Relaxed surfaces of K3SC4 (R-3m)

Miller indices refer to the conventional cell with roughly a = 5.0 Å, c = 107.6 Å. A slab's termination, or an adsorbate's site, needn't be the most stable one. Unless it was free, the lattice is the bulk crystal's, which may come from another functional.

A (0001) slab (16 C, 12 K and 4 S atoms), relaxed in PBEsol with the first 19 atoms held:
32
Lattice="4.9661 0 0 -2.4831 4.3008 0 0 0 48.5116" pbc="T T F"
S 0 2.867 13.264
K 0 0 14.424
K 0 2.867 16.513
S 0 0 17.672
K 2.483 1.434 18.83
K 0 0 20.922
S 2.483 1.434 22.092
K 0 2.867 23.156
K 2.483 1.434 26.134
C 0 0 28.856
C 1.241 0.716 28.868
C 3.725 0.716 28.868
C -1.241 2.151 28.867
C 1.241 2.151 28.867
C 0 2.867 28.856
C 2.483 2.868 28.868
C 0 4.3 28.867
K 2.483 1.434 31.599
K 0 0 35.267
K 0 0 7.704
S 2.483 1.434 8.85
K 0 2.867 10.02
K 2.483 1.434 12.107
C 1.243 0.717 38
C 3.724 0.717 38
C 0 1.435 38
C 2.483 1.434 38.006
C 0 2.867 38.006
C 2.483 2.866 38
C -1.24 3.583 38
C 1.24 3.583 38
K 0 0 40.729

A (0001) slab (16 C, 12 K and 4 S atoms), relaxed in PBEsol:
32
Lattice="4.9661 0 0 -2.4831 4.3008 0 0 0 47.8207" pbc="T T F"
K 0 0 7.607
C 1.242 0.717 10.354
C 3.724 0.717 10.354
C 0 1.434 10.354
C 2.483 1.434 10.356
C 0 2.867 10.356
C 2.483 2.866 10.354
C -1.241 3.584 10.354
C 1.241 3.584 10.354
K 0 0 13.123
K 0 2.867 16.199
S 0 0 17.278
K 2.483 1.434 18.448
K 0 0 20.543
S 2.483 1.434 21.703
K 0 2.867 22.864
K 2.483 1.434 24.956
S 0 2.867 26.118
K 0 0 27.277
K 0 2.867 29.373
S 0 0 30.543
K 2.483 1.434 31.622
K 0 0 34.698
C 1.242 0.717 37.467
C 3.724 0.717 37.467
C 0 1.434 37.467
C 2.483 1.434 37.465
C 0 2.867 37.465
C 2.483 2.866 37.467
C -1.241 3.584 37.467
C 1.241 3.584 37.467
K 0 0 40.213
